Relaxed surfaces of NaErPd6O8 (Pm-3)

Miller indices refer to the conventional cell with roughly a = 5.8 Å. A slab's termination, or an adsorbate's site, needn't be the most stable one. Unless it was free, the lattice is the bulk crystal's, which may come from another functional.

A (100) slab with C added as an adsorbate (1 C, 4 Er, 4 Na, 32 O and 24 Pd atoms), relaxed in RPBE with the first 45 atoms held:
65
Lattice="8.2893 0 0 0 8.2893 0 0 0 27.0028" pbc="T T F"
Na 4.145 4.145 6.638
Pd 6.272 2.016 7.165
Pd 2.016 6.272 7.165
Pd 2.043 2.043 7.776
Pd 6.246 6.246 7.776
O 6.159 0.016 7.945
O 4.167 2.03 7.857
O 8.273 2.13 7.945
O 6.258 4.122 7.857
O 2.03 4.167 7.857
O 0.016 6.159 7.945
O 4.122 6.258 7.857
O 2.13 8.273 7.945
Er 4.144 0 9.125
Er 0 4.144 9.125
Pd 7.316 0.973 9.417
Pd 5.14 3.148 9.372
Pd 3.148 5.14 9.372
Pd 0.973 7.316 9.417
O 2.178 0.02 10.743
O 4.14 1.949 10.705
O 0.02 2.178 10.743
O 1.949 4.14 10.705
O 6.339 4.149 10.705
O 8.268 6.111 10.743
O 4.149 6.339 10.705
O 6.111 8.268 10.743
Pd 2.077 2.077 10.778
Pd 6.212 6.212 10.778
Na 4.145 4.145 12.228
Na 0 0 12.275
Pd 5.17 1.025 12.251
Pd 7.264 3.119 12.251
Pd 1.025 5.17 12.251
Pd 3.119 7.264 12.251
Pd 2.068 2.068 13.725
Pd 6.222 6.222 13.725
O 2.195 0.005 13.798
O 4.124 1.967 13.76
O 0.005 2.195 13.798
O 1.967 4.124 13.76
O 6.323 4.165 13.76
O 8.285 6.095 13.798
O 4.165 6.323 13.76
O 6.095 8.285 13.798
Pd 7.306 0.984 15.126
Pd 5.117 3.173 15.088
Pd 3.131 5.159 15.122
Pd 1.024 7.268 15.168
Er 4.133 0.021 15.355
Er 8.268 4.16 15.353
O 4.16 2.016 16.544
O 6.275 4.13 16.545
O 2.149 0.012 16.585
O 6.194 0.008 16.623
O 8.282 2.095 16.622
O 2.012 4.138 16.562
O 8.28 6.142 16.587
O 4.149 6.278 16.564
Pd 2.097 2.071 16.665
Pd 6.218 6.192 16.667
Pd 6.178 2.113 17.346
Pd 2.476 5.806 17.805
Na 0.09 8.201 17.84
C 2.113 6.195 19.392

A (100) slab with C added as an adsorbate (1 C, 4 Er, 4 Na, 32 O and 24 Pd atoms), relaxed in RPBE with the first 45 atoms held:
65
Lattice="8.2893 0 0 0 8.2893 0 0 0 27.0028" pbc="T T F"
Na 4.145 4.145 6.638
Pd 6.272 2.016 7.165
Pd 2.016 6.272 7.165
Pd 2.043 2.043 7.776
Pd 6.246 6.246 7.776
O 6.159 0.016 7.945
O 4.167 2.03 7.857
O 8.273 2.13 7.945
O 6.258 4.122 7.857
O 2.03 4.167 7.857
O 0.016 6.159 7.945
O 4.122 6.258 7.857
O 2.13 8.273 7.945
Er 4.144 0 9.125
Er 0 4.144 9.125
Pd 7.316 0.973 9.417
Pd 5.14 3.148 9.372
Pd 3.148 5.14 9.372
Pd 0.973 7.316 9.417
O 2.178 0.02 10.743
O 4.14 1.949 10.705
O 0.02 2.178 10.743
O 1.949 4.14 10.705
O 6.339 4.149 10.705
O 8.268 6.111 10.743
O 4.149 6.339 10.705
O 6.111 8.268 10.743
Pd 2.077 2.077 10.778
Pd 6.212 6.212 10.778
Na 4.145 4.145 12.228
Na 0 0 12.275
Pd 5.17 1.025 12.251
Pd 7.264 3.119 12.251
Pd 1.025 5.17 12.251
Pd 3.119 7.264 12.251
Pd 2.068 2.068 13.725
Pd 6.222 6.222 13.725
O 2.195 0.005 13.798
O 4.124 1.967 13.76
O 0.005 2.195 13.798
O 1.967 4.124 13.76
O 6.323 4.165 13.76
O 8.285 6.095 13.798
O 4.165 6.323 13.76
O 6.095 8.285 13.798
Er 4.152 0.141 15.227
Pd 7.228 1.108 15.166
Pd 5.146 3.248 15.153
Er 0.141 4.152 15.227
Pd 3.248 5.146 15.153
Pd 1.108 7.228 15.166
O 4.088 2.064 16.5
O 2.064 4.088 16.5
Pd 5.536 5.536 16.539
O 6.091 0.268 16.638
O 8.242 2.21 16.614
O 0.268 6.091 16.638
O 2.21 8.242 16.614
Pd 2.054 2.054 16.67
Pd 5.845 2.034 17.602
Pd 2.034 5.845 17.602
Na 8.198 8.198 17.722
C 4.775 4.775 18.22
O 5.392 3.792 18.735
O 3.792 5.392 18.735

A (100) slab (4 Er, 4 Na, 32 O and 24 Pd atoms), relaxed in RPBE with the first 45 atoms held:
64
Lattice="8.2893 0 0 0 8.2893 0 0 0 27.0028" pbc="T T F"
Na 4.145 4.145 6.638
Pd 6.272 2.016 7.165
Pd 2.016 6.272 7.165
Pd 2.043 2.043 7.776
Pd 6.246 6.246 7.776
O 6.159 0.016 7.945
O 4.167 2.03 7.857
O 8.273 2.13 7.945
O 6.258 4.122 7.857
O 2.03 4.167 7.857
O 0.016 6.159 7.945
O 4.122 6.258 7.857
O 2.13 8.273 7.945
Er 4.144 0 9.125
Er 0 4.144 9.125
Pd 7.316 0.973 9.417
Pd 5.14 3.148 9.372
Pd 3.148 5.14 9.372
Pd 0.973 7.316 9.417
O 2.178 0.02 10.743
O 4.14 1.949 10.705
O 0.02 2.178 10.743
O 1.949 4.14 10.705
O 6.339 4.149 10.705
O 8.268 6.111 10.743
O 4.149 6.339 10.705
O 6.111 8.268 10.743
Pd 2.077 2.077 10.778
Pd 6.212 6.212 10.778
Na 4.145 4.145 12.228
Na 0 0 12.275
Pd 5.17 1.025 12.251
Pd 7.264 3.119 12.251
Pd 1.025 5.17 12.251
Pd 3.119 7.264 12.251
Pd 2.068 2.068 13.725
Pd 6.222 6.222 13.725
O 2.195 0.005 13.798
O 4.124 1.967 13.76
O 0.005 2.195 13.798
O 1.967 4.124 13.76
O 6.323 4.165 13.76
O 8.285 6.095 13.798
O 4.165 6.323 13.76
O 6.095 8.285 13.798
Pd 7.294 0.996 15.131
Pd 5.118 3.172 15.086
Pd 3.172 5.118 15.086
Pd 0.996 7.294 15.131
Er 4.145 0 15.377
Er 0.001 4.145 15.377
O 6.175 0.022 16.647
O 4.161 2.015 16.557
O 8.268 2.115 16.646
O 6.275 4.129 16.557
O 2.015 4.161 16.558
O 0.022 6.175 16.646
O 4.129 6.275 16.558
O 2.115 8.268 16.646
Pd 2.102 2.102 16.728
Pd 6.188 6.188 16.728
Pd 6.161 2.128 17.338
Pd 2.128 6.162 17.338
Na 0.001 0.001 17.867

A (100) slab with O added as an adsorbate (4 Er, 4 Na, 33 O and 24 Pd atoms), relaxed in RPBE with the first 45 atoms held:
65
Lattice="8.2893 0 0 0 8.2893 0 0 0 27.0028" pbc="T T F"
Na 4.145 4.145 6.638
Pd 6.272 2.016 7.165
Pd 2.016 6.272 7.165
Pd 2.043 2.043 7.776
Pd 6.246 6.246 7.776
O 6.159 0.016 7.945
O 4.167 2.03 7.857
O 8.273 2.13 7.945
O 6.258 4.122 7.857
O 2.03 4.167 7.857
O 0.016 6.159 7.945
O 4.122 6.258 7.857
O 2.13 8.273 7.945
Er 4.144 0 9.125
Er 0 4.144 9.125
Pd 7.316 0.973 9.417
Pd 5.14 3.148 9.372
Pd 3.148 5.14 9.372
Pd 0.973 7.316 9.417
O 2.178 0.02 10.743
O 4.14 1.949 10.705
O 0.02 2.178 10.743
O 1.949 4.14 10.705
O 6.339 4.149 10.705
O 8.268 6.111 10.743
O 4.149 6.339 10.705
O 6.111 8.268 10.743
Pd 2.077 2.077 10.778
Pd 6.212 6.212 10.778
Na 4.145 4.145 12.228
Na 0 0 12.275
Pd 5.17 1.025 12.251
Pd 7.264 3.119 12.251
Pd 1.025 5.17 12.251
Pd 3.119 7.264 12.251
Pd 2.068 2.068 13.725
Pd 6.222 6.222 13.725
O 2.195 0.005 13.798
O 4.124 1.967 13.76
O 0.005 2.195 13.798
O 1.967 4.124 13.76
O 6.323 4.165 13.76
O 8.285 6.095 13.798
O 4.165 6.323 13.76
O 6.095 8.285 13.798
Pd 5.154 3.14 15.105
Pd 3.174 5.114 15.085
Pd 0.977 7.314 15.127
Pd 7.282 1.007 15.173
Er 0.017 4.102 15.377
Er 4.18 8.277 15.379
O 2.025 4.163 16.543
O 4.124 6.261 16.533
O 6.149 8.224 16.532
O 4.177 2.044 16.597
O 0.058 2.129 16.566
O 6.239 4.138 16.572
O 0.014 6.167 16.59
Pd 6.204 6.192 16.633
O 2.127 8.276 16.593
Pd 2.098 2.084 16.668
Pd 2.093 6.2 17.318
Pd 5.58 2.749 17.977
Na 7.675 0.485 18.232
O 5.995 1.713 19.405

A (100) slab with O added as an adsorbate (4 Er, 4 Na, 33 O and 24 Pd atoms), relaxed in RPBE with the first 45 atoms held:
65
Lattice="8.2893 0 0 0 8.2893 0 0 0 27.0028" pbc="T T F"
Na 4.145 4.145 6.638
Pd 6.272 2.016 7.165
Pd 2.016 6.272 7.165
Pd 2.043 2.043 7.776
Pd 6.246 6.246 7.776
O 6.159 0.016 7.945
O 4.167 2.03 7.857
O 8.273 2.13 7.945
O 6.258 4.122 7.857
O 2.03 4.167 7.857
O 0.016 6.159 7.945
O 4.122 6.258 7.857
O 2.13 8.273 7.945
Er 4.144 0 9.125
Er 0 4.144 9.125
Pd 7.316 0.973 9.417
Pd 5.14 3.148 9.372
Pd 3.148 5.14 9.372
Pd 0.973 7.316 9.417
O 2.178 0.02 10.743
O 4.14 1.949 10.705
O 0.02 2.178 10.743
O 1.949 4.14 10.705
O 6.339 4.149 10.705
O 8.268 6.111 10.743
O 4.149 6.339 10.705
O 6.111 8.268 10.743
Pd 2.077 2.077 10.778
Pd 6.212 6.212 10.778
Na 4.145 4.145 12.228
Na 0 0 12.275
Pd 5.17 1.025 12.251
Pd 7.264 3.119 12.251
Pd 1.025 5.17 12.251
Pd 3.119 7.264 12.251
Pd 2.068 2.068 13.725
Pd 6.222 6.222 13.725
O 2.195 0.005 13.798
O 4.124 1.967 13.76
O 0.005 2.195 13.798
O 1.967 4.124 13.76
O 6.323 4.165 13.76
O 8.285 6.095 13.798
O 4.165 6.323 13.76
O 6.095 8.285 13.798
Pd 5.152 3.145 15.082
Pd 3.185 5.099 15.08
Pd 1.002 7.299 15.139
Pd 7.267 0.999 15.174
Er 0.005 4.233 15.329
Er 4.146 8.236 15.34
O 4.18 1.974 16.501
O 2.043 4.142 16.537
O 6.293 4.093 16.549
O 0.135 2.14 16.647
O 0.022 6.164 16.635
O 4.141 6.242 16.551
Pd 2.18 2.088 16.725
Pd 6.184 6.152 16.706
O 2.129 8.252 16.652
O 6.139 8.277 16.652
Pd 2.154 6.139 17.346
Pd 5.927 2.068 17.525
O 7.837 2.11 18.036
Na 8.258 8.124 17.977

A (100) slab (4 Er, 4 Na, 32 O and 24 Pd atoms), relaxed in RPBE with the first 45 atoms held:
64
Lattice="8.2893 0 0 0 8.2893 0 0 0 27.0028" pbc="T T F"
Na 4.145 4.145 6.638
Pd 6.272 2.016 7.165
Pd 2.016 6.272 7.165
Pd 2.043 2.043 7.776
Pd 6.246 6.246 7.776
O 6.159 0.016 7.945
O 4.167 2.03 7.857
O 8.273 2.13 7.945
O 6.258 4.122 7.857
O 2.03 4.167 7.857
O 0.016 6.159 7.945
O 4.122 6.258 7.857
O 2.13 8.273 7.945
Er 4.144 0 9.125
Er 0 4.144 9.125
Pd 7.316 0.973 9.417
Pd 5.14 3.148 9.372
Pd 3.148 5.14 9.372
Pd 0.973 7.316 9.417
O 2.178 0.02 10.743
O 4.14 1.949 10.705
O 0.02 2.178 10.743
O 1.949 4.14 10.705
O 6.339 4.149 10.705
O 8.268 6.111 10.743
O 4.149 6.339 10.705
O 6.111 8.268 10.743
Pd 2.077 2.077 10.778
Pd 6.212 6.212 10.778
Na 4.145 4.145 12.228
Na 0 0 12.275
Pd 5.17 1.025 12.251
Pd 7.264 3.119 12.251
Pd 1.025 5.17 12.251
Pd 3.119 7.264 12.251
Pd 2.068 2.068 13.725
Pd 6.222 6.222 13.725
O 2.195 0.005 13.798
O 4.124 1.967 13.76
O 0.005 2.195 13.798
O 1.967 4.124 13.76
O 6.323 4.165 13.76
O 8.285 6.095 13.798
O 4.165 6.323 13.76
O 6.095 8.285 13.798
Pd 5.152 3.138 15.117
Pd 3.173 5.117 15.08
Pd 0.987 7.303 15.121
Pd 7.266 1.024 15.173
Er 0.005 4.104 15.381
Er 4.186 8.285 15.381
O 2.024 4.165 16.536
O 4.125 6.266 16.536
O 4.13 2.012 16.565
O 0.043 2.142 16.573
Pd 2.092 2.094 16.633
O 6.278 4.16 16.565
O 0.018 6.191 16.614
Pd 6.196 6.197 16.633
O 6.147 8.247 16.573
O 2.099 8.272 16.614
Pd 2.113 6.177 17.333
Na 8.146 0.144 17.809
Pd 5.429 2.861 18.01

A (211) slab with C added as an adsorbate (1 C, 4 Er, 4 Na, 32 O and 24 Pd atoms), relaxed in RPBE with the first 44 atoms held:
65
Lattice="8.2893 0 0 0 10.1522 0 0 0 24.9624" pbc="T T F"
O 2.153 4.376 6.648
O 6.18 9.321 6.573
Pd 7.225 0.697 7.137
Pd 0.956 5.902 7.168
O 8.266 7.629 7.457
Na 4.137 10.114 7.534
O 4.129 2.754 7.644
O 4.135 7.416 7.626
Pd 6.214 7.614 7.605
Pd 2.065 2.608 7.681
O 8.286 2.418 7.772
Er 3.94 5.089 7.835
Pd 7.242 4.141 8.163
Pd 0.988 9.214 8.181
O 6.104 5.787 8.644
O 1.983 0.82 8.801
O 2.107 5.91 8.928
O 6.295 0.9 8.959
Pd 5.157 2.577 9.406
Pd 3.123 7.642 9.412
Er 0.025 1.668 10.004
O 4.122 4.274 9.971
Na 8.238 6.772 10.04
O 8.287 4.077 10.127
Pd 2.032 4.201 10.127
O 4.159 9.266 10.092
Pd 6.216 9.308 10.075
O 8.269 9.417 10.123
Pd 3.113 0.815 10.57
Pd 5.192 5.932 10.583
O 1.966 2.423 11.182
O 6.311 2.506 11.166
O 6.123 7.646 11.296
O 2.178 7.729 11.28
Pd 7.242 4.22 11.879
Pd 1.031 9.337 11.892
O 4.165 0.735 12.339
Pd 2.113 5.952 12.336
O 4.147 6.075 12.336
Pd 6.218 0.844 12.387
O 8.275 0.886 12.37
Na 4.196 3.38 12.422
O 0.023 5.878 12.492
Er 4.12 8.484 12.459
Pd 7.281 7.59 13.038
Pd 1.019 2.522 13.053
O 6.129 9.25 13.504
O 1.999 4.242 13.574
O 2.15 9.325 13.653
O 6.34 4.312 13.787
Pd 3.135 0.915 14.274
Pd 5.201 5.996 14.435
Er 0.157 5.077 14.63
O 4.118 7.786 14.684
Pd 6.245 2.485 14.832
O 0.026 2.719 14.842
O 8.285 7.436 14.801
Pd 2.043 7.558 14.8
Na 0 0.004 14.938
O 4.174 2.484 14.946
Pd 5.183 9.486 15.33
Pd 3.202 4.263 15.504
O 6.273 0.814 15.901
O 1.853 5.805 15.869
C 4.702 5.149 15.956

A (211) slab with C added as an adsorbate (1 C, 4 Er, 4 Na, 32 O and 24 Pd atoms), relaxed in RPBE with the first 44 atoms held:
65
Lattice="8.2893 0 0 0 10.1522 0 0 0 24.9624" pbc="T T F"
O 2.153 4.376 6.648
O 6.18 9.321 6.573
Pd 7.225 0.697 7.137
Pd 0.956 5.902 7.168
O 8.266 7.629 7.457
Na 4.137 10.114 7.534
O 4.129 2.754 7.644
O 4.135 7.416 7.626
Pd 6.214 7.614 7.605
Pd 2.065 2.608 7.681
O 8.286 2.418 7.772
Er 3.94 5.089 7.835
Pd 7.242 4.141 8.163
Pd 0.988 9.214 8.181
O 6.104 5.787 8.644
O 1.983 0.82 8.801
O 2.107 5.91 8.928
O 6.295 0.9 8.959
Pd 5.157 2.577 9.406
Pd 3.123 7.642 9.412
Er 0.025 1.668 10.004
O 4.122 4.274 9.971
Na 8.238 6.772 10.04
O 8.287 4.077 10.127
Pd 2.032 4.201 10.127
O 4.159 9.266 10.092
Pd 6.216 9.308 10.075
O 8.269 9.417 10.123
Pd 3.113 0.815 10.57
Pd 5.192 5.932 10.583
O 1.966 2.423 11.182
O 6.311 2.506 11.166
O 6.123 7.646 11.296
O 2.178 7.729 11.28
Pd 7.242 4.22 11.879
Pd 1.031 9.337 11.892
O 4.165 0.735 12.339
Pd 2.113 5.952 12.336
O 4.147 6.075 12.336
Pd 6.218 0.844 12.387
O 8.275 0.886 12.37
Na 4.196 3.38 12.422
O 0.023 5.878 12.492
Er 4.12 8.484 12.459
Pd 1.006 2.513 13.062
Pd 7.258 7.593 13.052
O 2.002 4.253 13.549
O 6.15 9.285 13.544
O 2.153 9.319 13.664
O 6.347 4.393 13.8
Pd 3.117 0.934 14.269
Pd 5.159 6.005 14.274
Er 0.17 5.078 14.626
O 4.148 2.617 14.696
O 4.104 7.69 14.682
O 8.275 7.415 14.828
Pd 2.059 7.525 14.784
Na 8.265 10.033 14.757
Pd 6.204 2.516 14.881
O 0.001 2.725 14.871
Pd 3.147 4.258 15.308
Pd 5.115 9.521 15.49
O 1.964 5.778 15.841
C 5.96 1.004 16.197
O 6.096 1.046 17.383

A (211) slab with O added as an adsorbate (4 Er, 4 Na, 33 O and 24 Pd atoms), relaxed in RPBE with the first 44 atoms held:
65
Lattice="8.2893 0 0 0 10.1522 0 0 0 24.9624" pbc="T T F"
O 2.153 4.376 6.648
O 6.18 9.321 6.573
Pd 7.225 0.697 7.137
Pd 0.956 5.902 7.168
O 8.266 7.629 7.457
Na 4.137 10.114 7.534
O 4.129 2.754 7.644
O 4.135 7.416 7.626
Pd 6.214 7.614 7.605
Pd 2.065 2.608 7.681
O 8.286 2.418 7.772
Er 3.94 5.089 7.835
Pd 7.242 4.141 8.163
Pd 0.988 9.214 8.181
O 6.104 5.787 8.644
O 1.983 0.82 8.801
O 2.107 5.91 8.928
O 6.295 0.9 8.959
Pd 5.157 2.577 9.406
Pd 3.123 7.642 9.412
Er 0.025 1.668 10.004
O 4.122 4.274 9.971
Na 8.238 6.772 10.04
O 8.287 4.077 10.127
Pd 2.032 4.201 10.127
O 4.159 9.266 10.092
Pd 6.216 9.308 10.075
O 8.269 9.417 10.123
Pd 3.113 0.815 10.57
Pd 5.192 5.932 10.583
O 1.966 2.423 11.182
O 6.311 2.506 11.166
O 6.123 7.646 11.296
O 2.178 7.729 11.28
Pd 7.242 4.22 11.879
Pd 1.031 9.337 11.892
O 4.165 0.735 12.339
Pd 2.113 5.952 12.336
O 4.147 6.075 12.336
Pd 6.218 0.844 12.387
O 8.275 0.886 12.37
Na 4.196 3.38 12.422
O 0.023 5.878 12.492
Er 4.12 8.484 12.459
Pd 7.32 7.614 13.011
Pd 1 2.535 13.052
O 2.035 4.234 13.502
O 6.145 9.26 13.486
O 6.199 4.243 13.628
O 2.197 9.338 13.639
Pd 5.209 5.931 14.221
Pd 3.15 0.95 14.268
O 0.093 7.548 14.739
Pd 2.116 7.552 14.737
O 4.197 7.697 14.663
Pd 6.192 2.508 14.804
O 8.244 2.765 14.794
Er 8.199 5.203 14.816
Na 8.287 0.007 14.962
O 4.129 2.54 14.978
Pd 3.105 4.261 15.247
Pd 5.208 9.446 15.306
O 6.322 5.699 15.798
O 1.938 5.785 15.753
O 6.234 0.831 15.877

A (211) slab with O added as an adsorbate (4 Er, 4 Na, 33 O and 24 Pd atoms), relaxed in RPBE with the first 44 atoms held:
65
Lattice="8.2893 0 0 0 10.1522 0 0 0 24.9624" pbc="T T F"
O 2.153 4.376 6.648
O 6.18 9.321 6.573
Pd 7.225 0.697 7.137
Pd 0.956 5.902 7.168
O 8.266 7.629 7.457
Na 4.137 10.114 7.534
O 4.129 2.754 7.644
O 4.135 7.416 7.626
Pd 6.214 7.614 7.605
Pd 2.065 2.608 7.681
O 8.286 2.418 7.772
Er 3.94 5.089 7.835
Pd 7.242 4.141 8.163
Pd 0.988 9.214 8.181
O 6.104 5.787 8.644
O 1.983 0.82 8.801
O 2.107 5.91 8.928
O 6.295 0.9 8.959
Pd 5.157 2.577 9.406
Pd 3.123 7.642 9.412
Er 0.025 1.668 10.004
O 4.122 4.274 9.971
Na 8.238 6.772 10.04
O 8.287 4.077 10.127
Pd 2.032 4.201 10.127
O 4.159 9.266 10.092
Pd 6.216 9.308 10.075
O 8.269 9.417 10.123
Pd 3.113 0.815 10.57
Pd 5.192 5.932 10.583
O 1.966 2.423 11.182
O 6.311 2.506 11.166
O 6.123 7.646 11.296
O 2.178 7.729 11.28
Pd 7.242 4.22 11.879
Pd 1.031 9.337 11.892
O 4.165 0.735 12.339
Pd 2.113 5.952 12.336
O 4.147 6.075 12.336
Pd 6.218 0.844 12.387
O 8.275 0.886 12.37
Na 4.196 3.38 12.422
O 0.023 5.878 12.492
Er 4.12 8.484 12.459
Pd 7.271 7.582 13.05
Pd 0.994 2.513 13.057
O 6.125 9.252 13.507
O 1.941 4.226 13.605
O 2.161 9.351 13.646
O 6.318 4.334 13.767
Pd 3.129 0.964 14.247
Pd 5.115 5.949 14.313
Er 0.137 5.08 14.665
O 4.118 7.731 14.679
Pd 6.205 2.51 14.814
O 8.269 2.717 14.83
O 0 7.434 14.805
Pd 2.055 7.581 14.777
O 4.163 2.568 14.869
Na 8.262 0.013 14.964
Pd 3.246 4.364 15.291
Pd 5.158 9.457 15.32
O 1.967 5.832 15.788
O 6.212 0.825 15.871
O 4.962 5.053 16.074

A (211) slab (4 Er, 4 Na, 32 O and 24 Pd atoms), relaxed in RPBE with the first 44 atoms held:
64
Lattice="8.2893 0 0 0 10.1522 0 0 0 24.9624" pbc="T T F"
O 2.153 4.376 6.648
O 6.18 9.321 6.573
Pd 7.225 0.697 7.137
Pd 0.956 5.902 7.168
O 8.266 7.629 7.457
Na 4.137 10.114 7.534
O 4.129 2.754 7.644
O 4.135 7.416 7.626
Pd 6.214 7.614 7.605
Pd 2.065 2.608 7.681
O 8.286 2.418 7.772
Er 3.94 5.089 7.835
Pd 7.242 4.141 8.163
Pd 0.988 9.214 8.181
O 6.104 5.787 8.644
O 1.983 0.82 8.801
O 2.107 5.91 8.928
O 6.295 0.9 8.959
Pd 5.157 2.577 9.406
Pd 3.123 7.642 9.412
Er 0.025 1.668 10.004
O 4.122 4.274 9.971
Na 8.238 6.772 10.04
O 8.287 4.077 10.127
Pd 2.032 4.201 10.127
O 4.159 9.266 10.092
Pd 6.216 9.308 10.075
O 8.269 9.417 10.123
Pd 3.113 0.815 10.57
Pd 5.192 5.932 10.583
O 1.966 2.423 11.182
O 6.311 2.506 11.166
O 6.123 7.646 11.296
O 2.178 7.729 11.28
Pd 7.242 4.22 11.879
Pd 1.031 9.337 11.892
O 4.165 0.735 12.339
Pd 2.113 5.952 12.336
O 4.147 6.075 12.336
Pd 6.218 0.844 12.387
O 8.275 0.886 12.37
Na 4.196 3.38 12.422
O 0.023 5.878 12.492
Er 4.12 8.484 12.459
Pd 1.022 2.509 13.052
Pd 7.277 7.575 13.056
O 2.037 4.243 13.534
O 6.139 9.252 13.503
O 2.161 9.332 13.663
O 6.33 4.365 13.818
Pd 3.156 0.939 14.28
Pd 5.192 6.01 14.299
Er 0.205 5.064 14.627
O 4.149 7.734 14.689
O 0.01 2.738 14.836
O 0.016 7.4 14.819
Pd 2.081 7.543 14.783
Na 8.288 0.027 14.93
Pd 6.221 2.539 14.857
O 4.169 2.522 15.004
Pd 3.189 4.25 15.295
Pd 5.211 9.455 15.325
O 1.991 5.775 15.817
O 6.257 0.831 15.888

A (111) slab with C added as an adsorbate (1 C, 6 Er, 6 Na, 48 O and 36 Pd atoms), relaxed in RPBE with the first 63 atoms held:
97
Lattice="8.2893 0 0 0 14.3574 0 0 0 25.4322" pbc="T T F"
Na 0.001 14.353 6.614
O 4.144 2.432 7.08
O 0.001 9.534 7.1
Pd 3.163 0.688 7.318
Pd 6.14 2.419 7.318
O 8.186 2.544 7.303
Pd 3.104 4.154 7.334
O 1.908 5.765 7.347
O 6.482 5.937 7.346
Pd 7.298 7.776 7.338
Pd 2.023 9.592 7.337
O 4.026 9.827 7.332
Pd 7.284 11.269 7.324
O 6.14 12.984 7.29
O 2.268 13.194 7.29
Er 4.148 11.986 8.137
Er 8.286 4.763 8.172
Pd 0.979 1.807 8.921
Pd 5.223 5.443 8.894
Pd 2.107 7.108 8.89
Pd 5.099 8.982 8.877
O 6.069 10.784 8.947
Pd 1.081 12.614 8.906
Pd 6.233 14.297 8.911
O -0.001 0.001 9.019
O 1.964 3.589 8.98
O 6.276 3.687 8.975
O 0.062 7.058 8.968
O 4.145 7.178 9.041
O 2.154 10.886 8.955
O 4.197 14.25 8.961
Na 4.147 2.411 9.81
Na 8.287 9.552 9.795
O 8.288 4.782 10.547
O 4.146 11.968 10.522
O 1.961 1.128 10.65
O 6.331 1.135 10.642
O 4.134 4.92 10.64
O 2.194 8.318 10.631
O 6.107 8.3 10.622
Pd 3.115 10.166 10.644
Pd 6.218 11.965 10.637
O 8.284 12.094 10.633
Pd 3.108 13.763 10.646
Pd 7.251 2.987 10.655
Pd 2.076 4.793 10.662
Pd 7.245 6.577 10.652
Er 0 0 11.466
Er 4.145 7.179 11.466
Pd 5.181 0.594 12.286
O 0.005 2.264 12.299
Pd 2.071 2.393 12.296
Pd 5.174 4.191 12.288
O 6.096 6.039 12.301
O 2.182 6.058 12.31
Pd 1.045 7.78 12.28
O 4.156 9.437 12.292
Pd 6.213 9.564 12.27
Pd 1.039 11.371 12.277
O 1.958 13.222 12.29
O 6.328 13.23 12.282
O 4.143 2.39 12.411
O 0.001 9.575 12.385
Na 0.006 4.806 13.135
Na 4.147 11.961 13.117
O 0.011 0.014 13.923
O 4.145 7.174 13.888
Pd 2.079 0.068 14.018
O 4.132 0.09 14.004
Pd 7.222 1.768 14.024
O 6.161 3.498 13.959
O 2.208 3.583 13.977
Pd 3.189 5.376 14.05
Pd 6.184 7.236 14.039
O 8.23 7.288 13.963
Pd 3.063 8.905 14.035
O 1.986 10.645 13.956
O 6.337 10.756 13.964
Pd 7.312 12.554 14.018
Er 4.148 2.378 14.783
Er 8.288 9.572 14.754
O 2.168 1.38 15.636
Pd 1.011 3.096 15.612
O 4.266 4.537 15.591
Pd 6.268 4.769 15.598
Pd 0.993 6.575 15.602
O 1.809 8.413 15.586
O 6.374 8.553 15.591
Pd 5.171 10.135 15.564
O 0.085 11.805 15.622
Pd 2.103 11.939 15.574
O 4.123 11.901 15.583
O 6.028 1.314 15.66
O 0 4.824 15.848
Pd 5.133 13.672 15.814
Na 0.095 0.074 16.362
C 5.94 13.686 17.321

A (111) slab with C added as an adsorbate (1 C, 6 Er, 6 Na, 48 O and 36 Pd atoms), relaxed in RPBE with the first 63 atoms held:
97
Lattice="8.2893 0 0 0 14.3574 0 0 0 25.4322" pbc="T T F"
Na 0.001 14.353 6.614
O 4.144 2.432 7.08
O 0.001 9.534 7.1
Pd 3.163 0.688 7.318
Pd 6.14 2.419 7.318
O 8.186 2.544 7.303
Pd 3.104 4.154 7.334
O 1.908 5.765 7.347
O 6.482 5.937 7.346
Pd 7.298 7.776 7.338
Pd 2.023 9.592 7.337
O 4.026 9.827 7.332
Pd 7.284 11.269 7.324
O 6.14 12.984 7.29
O 2.268 13.194 7.29
Er 4.148 11.986 8.137
Er 8.286 4.763 8.172
Pd 0.979 1.807 8.921
Pd 5.223 5.443 8.894
Pd 2.107 7.108 8.89
Pd 5.099 8.982 8.877
O 6.069 10.784 8.947
Pd 1.081 12.614 8.906
Pd 6.233 14.297 8.911
O -0.001 0.001 9.019
O 1.964 3.589 8.98
O 6.276 3.687 8.975
O 0.062 7.058 8.968
O 4.145 7.178 9.041
O 2.154 10.886 8.955
O 4.197 14.25 8.961
Na 4.147 2.411 9.81
Na 8.287 9.552 9.795
O 8.288 4.782 10.547
O 4.146 11.968 10.522
O 1.961 1.128 10.65
O 6.331 1.135 10.642
O 4.134 4.92 10.64
O 2.194 8.318 10.631
O 6.107 8.3 10.622
Pd 3.115 10.166 10.644
Pd 6.218 11.965 10.637
O 8.284 12.094 10.633
Pd 3.108 13.763 10.646
Pd 7.251 2.987 10.655
Pd 2.076 4.793 10.662
Pd 7.245 6.577 10.652
Er 0 0 11.466
Er 4.145 7.179 11.466
Pd 5.181 0.594 12.286
O 0.005 2.264 12.299
Pd 2.071 2.393 12.296
Pd 5.174 4.191 12.288
O 6.096 6.039 12.301
O 2.182 6.058 12.31
Pd 1.045 7.78 12.28
O 4.156 9.437 12.292
Pd 6.213 9.564 12.27
Pd 1.039 11.371 12.277
O 1.958 13.222 12.29
O 6.328 13.23 12.282
O 4.143 2.39 12.411
O 0.001 9.575 12.385
Na 4.114 11.787 12.985
Na 8.272 4.75 13.168
O 4.148 7.181 13.877
O 8.231 7.251 13.933
Pd 2.108 0.059 14.045
O 2.152 3.629 14.001
Pd 3.154 5.411 14.042
Pd 6.196 7.219 14.013
Pd 3.056 8.894 14.023
O 2.018 10.642 13.956
O 6.274 10.715 14.004
O 0.034 14.292 13.959
O 4.194 0.314 14.105
O 6.047 3.462 14.075
Pd 7.274 12.509 14.056
Pd 7.26 1.75 14.22
Er 3.917 2.539 14.724
Er 8.278 9.567 14.729
Pd 4.409 13.128 15.408
O 4.156 4.624 15.643
Pd 6.146 4.862 15.619
Pd 0.958 6.566 15.596
O 1.797 8.395 15.574
O 6.434 8.462 15.588
O 2.14 1.363 15.666
Pd 0.8 3.006 15.686
O 0.063 11.704 15.664
O 8.168 4.857 15.823
Pd 5.161 9.959 15.765
Pd 2.108 11.614 15.883
C 7.496 1.915 16.214
O 4.02 11.447 16.353
Na 0.476 13.954 16.482
O 7.08 1.385 17.2
